Relaxed structures from a DFT study of these cases:
- ZrCl4 adsorbed on a full inhibitor layer of butanethiol (bound by BuSH → C4H9S* + ½ H2; 5.6 per nm²) on bare TiN(100)
- the reaction [C4H9S]* + ZrCl4 → Cl* + [C4H9S]ZrCl3 at a full inhibitor layer of butanethiol (bound by BuSH → C4H9S* + ½ H2; 5.6 per nm²) on bare TiN(100)
- the reaction ZrCl4 → ZrCl3* + Cl* at a full inhibitor layer of butanethiol (bound by BuSH → C4H9S* + ½ H2; 5.6 per nm²) on bare TiN(100)
- ZrCl4 adsorbed on a full inhibitor layer of butanethiol (bound by BuSH → C4H9S* + ½ H2; 5.6 per nm²), less one molecule per cell, on bare TiN(100)
- the reaction [C4H9S]* + ZrCl4 → Cl* + [C4H9S]ZrCl3* at a full inhibitor layer of butanethiol (bound by BuSH → C4H9S* + ½ H2; 5.6 per nm²), less one molecule per cell, on bare TiN(100)
- the reaction ZrCl4 → ZrCl3* + Cl* at a full inhibitor layer of butanethiol (bound by BuSH → C4H9S* + ½ H2; 5.6 per nm²), less one molecule per cell, on bare TiN(100)

They can include metastable forms and reference structures, such as a clean host or a free molecule. Learned potentials proposed many of the starting structures, and made any amorphous part.

A slab (C40Cl4H90N80S10Ti80Zr), relaxed in r2SCAN+rVV10 with the first 80 atoms held:
305
Lattice="13.3585 0 0 0 13.3585 0 0 0 32.5" pbc="T T F"
N 0 0 6
N 6.679 0 6
Ti 4.676 0.668 6
Ti 11.355 0.668 6
N 2.672 1.336 6
N 9.351 1.336 6
Ti 0.668 2.004 6
Ti 7.347 2.004 6
N 5.343 2.672 6
N 12.023 2.672 6
Ti 3.34 3.34 6
Ti 10.019 3.34 6
N 1.336 4.008 6
N 8.015 4.008 6
Ti 6.011 4.676 6
Ti 12.691 4.676 6
N 4.008 5.343 6
N 10.687 5.343 6
Ti 2.004 6.011 6
Ti 8.683 6.011 6
N 0 6.679 6
N 6.679 6.679 6
Ti 4.676 7.347 6
Ti 11.355 7.347 6
N 2.672 8.015 6
N 9.351 8.015 6
Ti 0.668 8.683 6
Ti 7.347 8.683 6
N 5.343 9.351 6
N 12.023 9.351 6
Ti 3.34 10.019 6
Ti 10.019 10.019 6
N 1.336 10.687 6
N 8.015 10.687 6
Ti 6.011 11.355 6
Ti 12.691 11.355 6
N 4.008 12.023 6
N 10.687 12.023 6
Ti 2.004 12.691 6
Ti 8.683 12.691 6
Ti 0 0 8.112
Ti 6.679 0 8.112
N 4.676 0.668 8.112
N 11.355 0.668 8.112
Ti 2.672 1.336 8.112
Ti 9.351 1.336 8.112
N 0.668 2.004 8.112
N 7.347 2.004 8.112
Ti 5.343 2.672 8.112
Ti 12.023 2.672 8.112
N 3.34 3.34 8.112
N 10.019 3.34 8.112
Ti 1.336 4.008 8.112
Ti 8.015 4.008 8.112
N 6.011 4.676 8.112
N 12.691 4.676 8.112
Ti 4.008 5.343 8.112
Ti 10.687 5.343 8.112
N 2.004 6.011 8.112
N 8.683 6.011 8.112
Ti 0 6.679 8.112
Ti 6.679 6.679 8.112
N 4.676 7.347 8.112
N 11.355 7.347 8.112
Ti 2.672 8.015 8.112
Ti 9.351 8.015 8.112
N 0.668 8.683 8.112
N 7.347 8.683 8.112
Ti 5.343 9.351 8.112
Ti 12.023 9.351 8.112
N 3.34 10.019 8.112
N 10.019 10.019 8.112
Ti 1.336 10.687 8.112
Ti 8.015 10.687 8.112
N 6.011 11.355 8.112
N 12.691 11.355 8.112
Ti 4.008 12.023 8.112
Ti 10.687 12.023 8.112
N 2.004 12.691 8.112
N 8.683 12.691 8.112
Ti 4.674 0.616 10.212
Ti 11.349 0.649 10.243
Ti 7.356 2.005 10.207
Ti 3.314 3.341 10.219
N 1.324 4 10.25
Ti 6 4.687 10.222
N 10.693 5.335 10.247
Ti 1.978 6.01 10.232
Ti 8.693 6.014 10.213
N 13.351 6.68 10.246
Ti 11.356 7.324 10.231
Ti 4.657 7.364 10.218
Ti 0.699 8.68 10.246
Ti 7.324 8.681 10.241
N 12.03 9.344 10.239
Ti 3.345 10.043 10.24
Ti 10.022 10.047 10.215
Ti 6.003 11.372 10.239
Ti 12.688 11.369 10.221
N 4.014 12.012 10.242
N 10.691 12.025 10.248
Ti 2.04 12.674 10.226
Ti 8.696 12.666 10.235
N 6.698 0 10.259
N 2.672 1.335 10.255
N 9.353 1.333 10.272
Ti 0.658 1.994 10.259
N 5.334 2.664 10.254
N 12.02 2.659 10.271
Ti 10.03 3.344 10.264
N 8.013 4.016 10.265
Ti 12.694 4.666 10.258
N 3.992 5.348 10.265
N 6.673 6.676 10.26
N 2.67 8.018 10.284
N 9.346 8.025 10.261
N 5.335 9.365 10.266
N 1.337 10.683 10.261
N 8.01 10.675 10.277
N 0.012 13.355 10.276
N 4.724 0.617 12.224
N 7.35 2.067 12.218
N 8.725 6.05 12.231
N 4.707 7.363 12.233
Ti 12.022 9.364 12.221
N 10.078 10.045 12.241
N 2.063 12.701 12.237
N 11.359 0.645 12.339
Ti 9.322 1.33 12.319
Ti 5.332 2.684 12.252
N 3.348 3.346 12.305
Ti 1.331 3.993 12.343
N 5.916 4.633 12.26
Ti 10.706 5.328 12.348
Ti 3.976 5.361 12.342
N 1.97 6.004 12.277
N 11.343 7.366 12.341
N 7.251 8.645 12.273
N 3.307 10.021 12.308
N 12.675 11.334 12.26
N 6.033 11.414 12.274
N 8.703 12.641 12.308
Ti 0.01 13.319 12.319
Ti 6.708 0.005 12.41
Ti 2.677 1.329 12.374
N 0.688 1.966 12.369
Ti 12.007 2.636 12.385
N 9.991 3.325 12.376
Ti 8.006 4.04 12.368
N 12.683 4.656 12.351
Ti 6.65 6.664 12.369
Ti 13.347 6.705 12.354
Ti 2.688 7.965 12.428
Ti 9.349 7.996 12.35
N 0.677 8.699 12.399
Ti 5.318 9.408 12.386
Ti 8.073 10.638 12.378
Ti 1.356 10.654 12.396
Ti 10.694 12.031 12.555
Ti 3.989 12.108 12.847
S 7.504 5.46 14.44
S 8.928 9.285 14.435
S 3.742 0.89 14.547
S 7.325 1.047 14.577
S 3.809 7.042 14.611
S 5.19 10.739 14.587
S 1.356 11.765 14.585
Cl 1.607 3.991 14.766
Cl 10.587 5.301 14.784
S 0.11 6.758 14.88
S 10.963 12.389 14.889
S 12.254 2.334 15.012
H 6.995 8.035 15.236
H 5.875 3.915 15.388
H 12.534 8.903 15.375
C 6.43 4.792 15.741
C 7.712 8.739 15.671
H 11.386 7.613 15.753
C 12.432 7.916 15.835
H 1.753 1.331 15.858
H 10.275 1.277 15.862
H 3.25 10.107 15.88
Zr 12.727 4.6 15.998
H 5.711 5.574 15.982
H 7.164 9.641 15.956
H 12.985 10.841 15.956
H 9.178 11.201 15.97
H 6.014 13.023 15.969
C 7.035 0.043 16.066
C 2.765 0.981 16.075
H 4.638 9.048 16.134
H 1.132 9.916 16.115
C 4.327 10.091 16.05
C 0.71 10.922 16.078
H 7.702 12.535 16.069
C 10.878 2.11 16.228
H 10.254 3.006 16.247
H 2.17 6.16 16.157
C 2.939 6.918 16.221
H 10.708 10.393 16.211
C 10.224 11.371 16.219
H 2.438 7.88 16.358
H 2.693 13.314 16.421
H 8.931 7.224 16.602
H 7.886 3.546 16.726
H 3.346 2.899 16.879
C 7.319 4.458 16.94
C 8.437 8.164 16.876
C 3.441 1.838 17.135
H 8.069 5.247 17.062
H 4.513 1.612 17.161
H 6.608 1.784 17.243
H 9.229 8.859 17.16
H 4.356 11.897 17.23
H 0.631 12.727 17.233
C 7.178 0.857 17.345
C 12.917 7.903 17.287
C 4.728 10.868 17.295
H 5.821 10.947 17.326
C 1.043 11.716 17.335
H 4.116 5.562 17.389
C 3.828 6.618 17.415
H 4.755 7.202 17.37
H 0.48 8.483 17.38
H 2.128 11.831 17.407
H 11.988 0.828 17.542
H 8.22 1.158 17.483
H 9.867 13.009 17.546
C 11.526 1.819 17.58
H 13.195 6.887 17.579
C 10.329 12.021 17.583
H 12.36 2.509 17.752
Cl 0.91 4.295 17.848
Cl 11.167 5.15 17.821
H 6.812 7.145 17.844
H 11.379 12.18 17.848
H 10.937 7.868 18.067
C 7.515 7.951 18.07
H 11.678 9.456 18.062
H 5.785 3.538 18.158
C 6.546 4.321 18.246
H 6.908 8.853 18.223
C 11.87 8.4 18.262
H 1.74 1.674 18.439
H 5.997 5.247 18.431
H 5.596 13.262 18.419
C 6.67 0.067 18.548
C 2.828 1.567 18.506
H 8.574 11.124 18.452
H 7.122 12.431 18.533
H 4.578 9.16 18.567
H 3.145 10.159 18.565
C 4.238 10.199 18.572
H 10.008 10.155 18.615
H 12.83 10.954 18.598
C 0.553 11.091 18.633
H 9.814 1.193 18.747
H 10.102 2.921 18.73
C 3.108 6.903 18.734
H 2.748 7.937 18.728
H 0.979 10.088 18.738
C 9.647 11.183 18.664
H 3.018 0.521 18.777
C 10.599 1.95 18.78
H 2.219 6.274 18.801
H 8.993 6.818 19.181
H 7.999 3.104 19.292
H 3.171 3.532 19.341
C 8.284 7.632 19.346
C 7.467 4.044 19.424
H 8.216 4.831 19.521
C 3.362 2.487 19.594
H 4.44 2.364 19.718
C 12.264 8.188 19.716
H 8.857 8.5 19.681
C 4.722 10.872 19.848
H 0.511 12.94 19.765
C 6.91 0.701 19.91
H 12.363 7.121 19.923
H 4.905 7.281 19.902
H 5.814 10.861 19.907
C 0.916 11.929 19.851
H 4.403 11.916 19.901
H 6.374 1.643 20.013
H 4.305 5.627 20.018
C 3.995 6.673 19.95
H 13.218 8.665 19.954
H 1.999 12.02 19.96
H 7.968 0.911 20.079
C 11.367 1.837 20.089
C 9.886 11.718 20.069
H 11.873 0.871 20.167
H 12.126 2.621 20.156
H 7.615 7.339 20.159
H 9.549 12.75 20.171
H 10.952 11.696 20.312
H 6.913 3.988 20.364
H 11.51 8.594 20.394
H 2.89 2.284 20.557
H 6.572 0.036 20.708
H 4.335 10.36 20.731
H 9.361 11.12 20.817
H 0.524 11.485 20.769
H 3.474 6.924 20.876
H 10.704 1.934 20.952

A slab (C36ClH81N80S9Ti80), relaxed in r2SCAN+rVV10 with the first 80 atoms held:
287
Lattice="13.3585 0 0 0 13.3585 0 0 0 32.5" pbc="T T F"
N 0 0 6
N 6.679 0 6
Ti 4.676 0.668 6
Ti 11.355 0.668 6
N 2.672 1.336 6
N 9.351 1.336 6
Ti 0.668 2.004 6
Ti 7.347 2.004 6
N 5.343 2.672 6
N 12.023 2.672 6
Ti 3.34 3.34 6
Ti 10.019 3.34 6
N 1.336 4.008 6
N 8.015 4.008 6
Ti 6.011 4.676 6
Ti 12.691 4.676 6
N 4.008 5.343 6
N 10.687 5.343 6
Ti 2.004 6.011 6
Ti 8.683 6.011 6
N 0 6.679 6
N 6.679 6.679 6
Ti 4.676 7.347 6
Ti 11.355 7.347 6
N 2.672 8.015 6
N 9.351 8.015 6
Ti 0.668 8.683 6
Ti 7.347 8.683 6
N 5.343 9.351 6
N 12.023 9.351 6
Ti 3.34 10.019 6
Ti 10.019 10.019 6
N 1.336 10.687 6
N 8.015 10.687 6
Ti 6.011 11.355 6
Ti 12.691 11.355 6
N 4.008 12.023 6
N 10.687 12.023 6
Ti 2.004 12.691 6
Ti 8.683 12.691 6
Ti 0 0 8.112
Ti 6.679 0 8.112
N 4.676 0.668 8.112
N 11.355 0.668 8.112
Ti 2.672 1.336 8.112
Ti 9.351 1.336 8.112
N 0.668 2.004 8.112
N 7.347 2.004 8.112
Ti 5.343 2.672 8.112
Ti 12.023 2.672 8.112
N 3.34 3.34 8.112
N 10.019 3.34 8.112
Ti 1.336 4.008 8.112
Ti 8.015 4.008 8.112
N 6.011 4.676 8.112
N 12.691 4.676 8.112
Ti 4.008 5.343 8.112
Ti 10.687 5.343 8.112
N 2.004 6.011 8.112
N 8.683 6.011 8.112
Ti 0 6.679 8.112
Ti 6.679 6.679 8.112
N 4.676 7.347 8.112
N 11.355 7.347 8.112
Ti 2.672 8.015 8.112
Ti 9.351 8.015 8.112
N 0.668 8.683 8.112
N 7.347 8.683 8.112
Ti 5.343 9.351 8.112
Ti 12.023 9.351 8.112
N 3.34 10.019 8.112
N 10.019 10.019 8.112
Ti 1.336 10.687 8.112
Ti 8.015 10.687 8.112
N 6.011 11.355 8.112
N 12.691 11.355 8.112
Ti 4.008 12.023 8.112
Ti 10.687 12.023 8.112
N 2.004 12.691 8.112
N 8.683 12.691 8.112
Ti 4.663 0.651 10.24
Ti 11.346 0.67 10.222
Ti 0.669 1.984 10.238
Ti 7.348 1.998 10.232
Ti 3.336 3.314 10.231
N 1.326 3.994 10.237
Ti 12.652 4.644 10.208
Ti 5.997 4.684 10.23
Ti 2.009 6.003 10.202
Ti 8.7 6.01 10.226
N 13.35 6.68 10.234
Ti 11.324 7.339 10.201
Ti 4.681 7.355 10.232
Ti 0.698 8.709 10.217
Ti 7.343 8.674 10.233
N 12.028 9.353 10.233
Ti 3.33 10.013 10.234
Ti 10.021 10.06 10.213
N 1.337 10.689 10.25
Ti 6.035 11.373 10.243
Ti 12.696 11.369 10.217
N 10.69 12.035 10.246
Ti 2.02 12.674 10.245
Ti 8.686 12.679 10.24
N 6.685 0.005 10.268
N 2.67 1.323 10.263
N 9.35 1.343 10.266
N 5.342 2.664 10.255
N 12.019 2.662 10.256
Ti 10.034 3.358 10.257
N 8.013 4.014 10.281
N 3.997 5.341 10.263
N 10.685 5.345 10.265
N 6.682 6.671 10.268
N 2.674 8.004 10.261
N 9.346 8.032 10.268
N 5.344 9.357 10.264
N 8.018 10.68 10.279
N 4.017 12.008 10.293
N 0.006 13.357 10.253
Ti 1.322 3.976 12.223
N 1.914 5.963 12.216
Ti 13.342 6.676 12.208
Ti 12.041 9.367 12.216
N 10.089 10.069 12.234
N 4.684 0.648 12.298
N 11.358 0.667 12.266
Ti 9.342 1.331 12.285
N 7.364 2.046 12.29
Ti 5.332 2.668 12.265
N 3.326 3.349 12.348
N 5.92 4.64 12.269
N 12.695 4.683 12.278
N 8.744 6.056 12.254
N 4.729 7.364 12.297
N 11.365 7.399 12.272
N 7.287 8.641 12.28
N 3.289 9.972 12.265
N 6.076 11.397 12.279
N 12.684 11.352 12.28
N 2.005 12.671 12.341
N 8.691 12.673 12.327
Ti 0.009 13.349 12.259
N 0.685 1.989 12.359
N 10.009 3.353 12.407
Ti 8.018 4.044 12.384
Ti 3.968 5.356 12.36
Ti 6.678 6.647 12.382
Ti 2.668 7.988 12.358
Ti 9.352 8.027 12.373
N 0.665 8.657 12.355
Ti 5.356 9.344 12.399
Ti 8.052 10.666 12.391
Ti 4.023 11.988 12.374
Ti 6.694 0.02 12.504
Ti 2.689 1.31 12.534
Ti 12 2.671 12.511
Ti 10.715 5.375 12.465
Ti 1.334 10.669 12.488
Ti 10.693 12.053 12.538
S 7.485 5.445 14.501
S 3.348 6.688 14.476
S 9 9.363 14.478
S 5.139 10.494 14.553
S 6.93 0.904 14.747
H 1.195 5.591 14.728
Cl 11.005 5.815 14.742
S 3.171 1.147 14.839
S 12.236 2.564 14.814
H 0.079 8.636 14.807
H 12.25 9.971 14.845
S 1.162 10.786 14.835
S 10.911 12.692 14.8
H 5.571 4.062 15.102
H 0.901 0.39 15.194
H 7.093 8.089 15.235
C 13.202 9.603 15.264
H 10.091 3.534 15.372
C 1.926 6.051 15.411
H 3.29 9.307 15.543
C 6.147 4.858 15.59
H 10.179 1.797 15.749
H 5.471 5.703 15.743
C 7.787 8.793 15.706
C 1.642 0.91 15.807
C 10.712 2.749 15.805
C 4.322 9.499 15.842
H 9.009 11.615 15.786
H 5.355 12.825 15.836
H 1.436 6.915 15.871
H 4.844 8.54 15.873
H 1.228 1.891 16.042
H 2.843 4.195 16.01
H 7.214 9.68 15.988
C 10.009 11.861 16.148
C 6.313 13.248 16.136
H 7.007 12.416 16.294
H 10.513 10.916 16.371
C 2.358 5.06 16.481
H 8.983 7.265 16.644
H 11.187 8.395 16.567
H 0.462 4.083 16.693
H 12.561 7.34 16.707
H 7.223 3.424 16.774
C 13.057 9.43 16.769
H 2.354 12.508 16.783
C 6.73 4.391 16.913
C 8.447 8.178 16.928
C 1.904 0.106 17.065
H 9.31 0.262 17.148
H 3.114 5.535 17.115
C 12.132 8.267 17.103
H 13.253 12.741 17.138
H 5.465 1.548 17.185
C 11.103 3.082 17.237
H 11.693 4.005 17.237
H 7.512 5.096 17.216
H 0.691 9.256 17.203
C 4.376 10.169 17.199
H 12.687 10.361 17.213
H 3.797 11.096 17.17
C 1.185 4.595 17.335
H 9.193 8.876 17.324
C 6.14 0.713 17.403
H 5.408 10.457 17.431
C 9.925 12.744 17.38
H 11.757 2.291 17.623
H 6.681 7.17 17.64
H 10.918 13.12 17.649
H 2.628 0.627 17.705
H 7.098 1.151 17.708
H 0.666 5.47 17.747
H 4.915 3.588 17.77
H 9.317 4.112 17.811
C 0.612 13.2 17.829
C 5.697 4.309 18.031
C 7.425 7.881 18.02
H 0.171 0.794 18.144
H 9.253 2.386 18.099
H 2.16 2.808 18.078
H 5.195 5.28 18.125
H 2.784 9.048 18.111
C 9.908 3.263 18.162
H 4.629 12.768 18.167
H 4.362 8.299 18.263
H 6.875 8.799 18.255
C 3.841 9.264 18.303
H 8.355 11.559 18.256
C 1.626 3.678 18.468
C 5.554 13.224 18.529
C 11.88 8.12 18.595
C 9.319 11.99 18.559
H 1.253 11.338 18.727
H 11.227 7.27 18.804
H 9.964 11.139 18.812
H 6.233 12.393 18.754
H 0.771 3.317 19.044
H 11.404 9.015 19.007
C 0.83 12.298 19.036
H 8.633 6.422 19.08
H 12.816 7.967 19.14
H 2.3 4.197 19.155
H 6.889 3 19.279
C 8.075 7.34 19.286
C 6.344 3.943 19.359
H 8.474 0.364 19.549
H 4.578 1.476 19.603
C 10.333 3.49 19.606
H 13.255 12.095 19.566
H 10.966 4.377 19.691
H 7.059 4.709 19.663
H 8.782 8.066 19.695
C 4.005 9.882 19.685
H 3.496 10.847 19.745
H 1.525 12.754 19.747
C 5.254 0.64 19.803
C 9.13 12.879 19.78
H 5.062 10.055 19.908
H 10.906 2.639 19.984
H 7.335 7.12 20.057
H 10.086 13.289 20.115
H 5.605 3.834 20.156
H 6.161 1.049 20.252
H 9.471 3.63 20.263
H 3.599 9.239 20.467
H 4.779 13.354 20.547
H 8.688 12.333 20.615

A molecule (C4Cl3H9SZr), relaxed in r2SCAN+rVV10:
18
C4Cl3H9SZr
C -1.302 -1.876 1.802
C -1.268 -0.769 0.758
C -0.02 -0.844 -0.117
C -0.001 0.252 -1.167
S 1.519 0.212 -2.208
H -1.294 -2.861 1.33
H -0.433 -1.817 2.461
H -2.196 -1.81 2.422
H -1.299 0.208 1.252
H -2.161 -0.826 0.127
H 0.875 -0.762 0.505
H 0.032 -1.815 -0.619
H -0.122 1.231 -0.663
H -0.848 0.189 -1.852
Zr 1.998 2.33 -1.228
Cl 2.086 2.101 1.109
Cl 4.076 2.968 -2.063
Cl 0.358 3.889 -1.85

A slab (C36Cl4H81N80S9Ti80Zr), relaxed in r2SCAN+rVV10 with the first 80 atoms held:
291
Lattice="13.3585 0 0 0 13.3585 0 0 0 30" pbc="T T F"
N 0 0 6
N 6.679 0 6
Ti 4.676 0.668 6
Ti 11.355 0.668 6
N 2.672 1.336 6
N 9.351 1.336 6
Ti 0.668 2.004 6
Ti 7.347 2.004 6
N 5.343 2.672 6
N 12.023 2.672 6
Ti 3.34 3.34 6
Ti 10.019 3.34 6
N 1.336 4.008 6
N 8.015 4.008 6
Ti 6.011 4.676 6
Ti 12.691 4.676 6
N 4.008 5.343 6
N 10.687 5.343 6
Ti 2.004 6.011 6
Ti 8.683 6.011 6
N 0 6.679 6
N 6.679 6.679 6
Ti 4.676 7.347 6
Ti 11.355 7.347 6
N 2.672 8.015 6
N 9.351 8.015 6
Ti 0.668 8.683 6
Ti 7.347 8.683 6
N 5.343 9.351 6
N 12.023 9.351 6
Ti 3.34 10.019 6
Ti 10.019 10.019 6
N 1.336 10.687 6
N 8.015 10.687 6
Ti 6.011 11.355 6
Ti 12.691 11.355 6
N 4.008 12.023 6
N 10.687 12.023 6
Ti 2.004 12.691 6
Ti 8.683 12.691 6
Ti 0 0 8.112
Ti 6.679 0 8.112
N 4.676 0.668 8.112
N 11.355 0.668 8.112
Ti 2.672 1.336 8.112
Ti 9.351 1.336 8.112
N 0.668 2.004 8.112
N 7.347 2.004 8.112
Ti 5.343 2.672 8.112
Ti 12.023 2.672 8.112
N 3.34 3.34 8.112
N 10.019 3.34 8.112
Ti 1.336 4.008 8.112
Ti 8.015 4.008 8.112
N 6.011 4.676 8.112
N 12.691 4.676 8.112
Ti 4.008 5.343 8.112
Ti 10.687 5.343 8.112
N 2.004 6.011 8.112
N 8.683 6.011 8.112
Ti 0 6.679 8.112
Ti 6.679 6.679 8.112
N 4.676 7.347 8.112
N 11.355 7.347 8.112
Ti 2.672 8.015 8.112
Ti 9.351 8.015 8.112
N 0.668 8.683 8.112
N 7.347 8.683 8.112
Ti 5.343 9.351 8.112
Ti 12.023 9.351 8.112
N 3.34 10.019 8.112
N 10.019 10.019 8.112
Ti 1.336 10.687 8.112
Ti 8.015 10.687 8.112
N 6.011 11.355 8.112
N 12.691 11.355 8.112
Ti 4.008 12.023 8.112
Ti 10.687 12.023 8.112
N 2.004 12.691 8.112
N 8.683 12.691 8.112
Ti 4.694 0.655 10.212
Ti 11.374 0.673 10.218
N 2.678 1.337 10.234
Ti 0.652 1.997 10.208
Ti 7.364 2.022 10.24
Ti 10.023 3.321 10.245
Ti 5.996 4.661 10.243
Ti 12.701 4.686 10.222
N 10.681 5.346 10.24
Ti 1.981 6.004 10.239
Ti 8.665 6.025 10.21
Ti 4.682 7.335 10.239
Ti 11.337 7.372 10.221
Ti 0.678 8.689 10.224
Ti 7.328 8.678 10.235
Ti 3.331 10 10.231
Ti 10.024 10.033 10.22
Ti 12.676 11.344 10.23
Ti 6.027 11.357 10.221
Ti 2.019 12.666 10.203
Ti 8.673 12.699 10.243
N 6.685 0.012 10.267
N 9.362 1.331 10.278
N 5.342 2.666 10.273
N 12.026 2.68 10.26
Ti 3.339 3.362 10.255
N 1.329 4.001 10.274
N 8.016 4.015 10.276
N 3.993 5.346 10.281
N 6.672 6.668 10.273
N 13.344 6.692 10.266
N 2.673 7.998 10.273
N 9.337 8.032 10.261
N 5.335 9.352 10.269
N 12.025 9.35 10.264
N 1.331 10.685 10.264
N 8.019 10.683 10.268
N 4.019 12.004 10.256
N 10.683 12.036 10.268
N 0.012 13.341 10.26
N 4.622 0.62 12.248
N 11.446 0.694 12.248
Ti 2.692 1.334 12.213
N 0.713 1.935 12.239
Ti 10.678 5.347 12.222
N 8.726 6.056 12.239
N 2.079 12.699 12.224
N 7.421 2.039 12.296
N 5.94 4.641 12.311
N 12.65 4.743 12.289
N 1.907 5.981 12.297
N 11.276 7.341 12.278
N 4.725 7.371 12.276
N 0.718 8.71 12.264
N 7.276 8.652 12.294
N 3.273 9.979 12.292
N 10.075 10.058 12.253
N 12.63 11.329 12.297
N 6.072 11.385 12.254
N 8.617 12.666 12.295
Ti 6.669 0.04 12.366
Ti 9.39 1.337 12.386
Ti 5.345 2.665 12.385
Ti 12.063 2.667 12.373
N 3.325 3.327 12.443
N 10.037 3.347 12.422
Ti 1.277 4 12.366
Ti 8.025 4.024 12.391
Ti 3.972 5.334 12.4
Ti 6.692 6.646 12.377
Ti 13.325 6.722 12.367
Ti 2.684 7.982 12.371
Ti 9.328 8.059 12.366
Ti 12.032 9.339 12.374
Ti 5.336 9.366 12.377
Ti 1.333 10.707 12.37
Ti 8.024 10.681 12.373
Ti 4.032 11.98 12.355
Ti 10.683 12.054 12.375
Ti 0.035 13.318 12.366
S 10.273 0.118 14.49
S 6.066 1.469 14.527
S 13.326 2.997 14.53
S 7.681 5.411 14.541
S 3.586 6.69 14.537
S 12.91 8.16 14.545
S 8.918 9.492 14.509
S 4.929 10.785 14.51
S 0.97 12.171 14.492
H 3.939 0.358 14.754
H 12.034 4.975 14.933
H 1.373 5.928 15.128
H 8.05 12.744 15.115
H 5.54 4.559 15.234
H 10.694 7.442 15.219
H 6.74 8.685 15.179
H 2.753 9.955 15.165
H 12.143 11.431 15.196
H 10.416 3.176 15.262
C 4.607 0.894 15.442
H 3.477 2.729 15.407
C 12.32 4.115 15.55
C 8.994 12.911 15.646
C 6.493 4.732 15.744
C 2.323 6.019 15.667
C 11.65 7.592 15.734
C 7.696 8.843 15.69
C 3.706 10.116 15.681
C 13.098 11.603 15.703
H 2.636 5.013 15.963
H 8.057 7.863 16.009
H 4.073 9.135 15.995
H 9.319 11.945 16.04
C 3.855 2.012 16.149
C 11.089 3.399 16.096
H 6.874 3.757 16.06
H 11.98 6.624 16.113
H 0.087 10.637 16.078
H 4.955 0.148 16.161
H 2.03 0.892 16.316
H 8.427 1.504 16.331
H 12.604 0.209 16.412
H 12.957 4.488 16.357
H 11.397 2.428 16.499
H 1.848 7.915 16.542
H 11.071 9.502 16.537
H 7.099 10.727 16.534
H 3.055 11.971 16.537
H 5.918 6.619 16.591
C 8.828 0.577 16.756
H 4.544 2.565 16.796
H 10.116 5.19 16.815
C 12.944 12.613 16.829
C 6.305 5.655 16.937
C 2.172 6.925 16.882
C 11.494 8.559 16.898
C 7.53 9.781 16.878
C 3.529 11.044 16.875
C 2.696 1.46 16.973
H 1.409 3.195 16.956
H 9.813 0.821 17.167
C 10.339 4.179 17.175
H 9.367 3.698 17.33
H 12.487 8.791 17.303
H 8.518 10.016 17.291
H 4.516 11.318 17.268
H 0.566 12.801 17.281
H 7.28 5.85 17.403
H 0.196 6.31 17.45
H 3.154 7.058 17.351
H 4.374 4.903 17.509
H 11.002 11.933 17.459
H 6.936 13.214 17.492
H 9.628 7.755 17.614
H 5.667 8.957 17.57
H 1.715 10.145 17.601
H 3.094 0.75 17.707
C 1.901 2.544 17.682
C 7.931 0.095 17.887
C 1.184 6.393 17.914
C 11.98 12.138 17.909
C 5.354 5.064 17.973
C 10.625 7.982 18.01
C 6.659 9.184 17.978
C 2.702 10.419 17.992
H 1.472 5.377 18.209
H 1.117 2.12 18.319
H 2.55 3.171 18.301
H 5.714 4.073 18.273
H 11.048 7.024 18.333
H 7.083 8.224 18.292
H 3.172 9.48 18.308
H 12.334 11.183 18.314
H 8.332 12.517 18.292
H 12.051 4.733 18.417
C 11.082 4.233 18.506
H 7.355 2.05 18.625
H 11.481 0.753 18.654
H 11.272 3.224 18.882
H 4.839 6.938 18.943
H 0.789 8.294 18.884
H 10.098 9.882 18.923
H 6.102 11.069 18.904
H 2.039 12.271 18.911
C 7.822 1.133 18.995
C 11.835 13.149 19.036
C 1.087 7.277 19.15
C 5.2 5.941 19.209
C 10.509 8.912 19.211
C 6.524 10.101 19.186
C 2.543 11.343 19.191
H 10.507 4.768 19.264
H 8.813 1.397 19.375
H 12.795 13.325 19.524
H 7.499 10.291 19.643
H 3.517 11.613 19.609
H 6.156 6.065 19.724
H 2.05 7.339 19.664
H 11.49 9.093 19.658
H 7.227 0.77 19.835
H 11.129 12.812 19.798
H 4.49 5.51 19.919
H 0.354 6.889 19.86
H 5.877 9.663 19.95
H 9.863 8.489 19.983
H 1.957 10.875 19.985
Cl 4.538 1.938 20.141
Cl 1.701 4.348 21.093
Cl 1.291 0.583 21.585
Zr 2.789 2.358 21.615
Cl 3.67 2.545 23.755
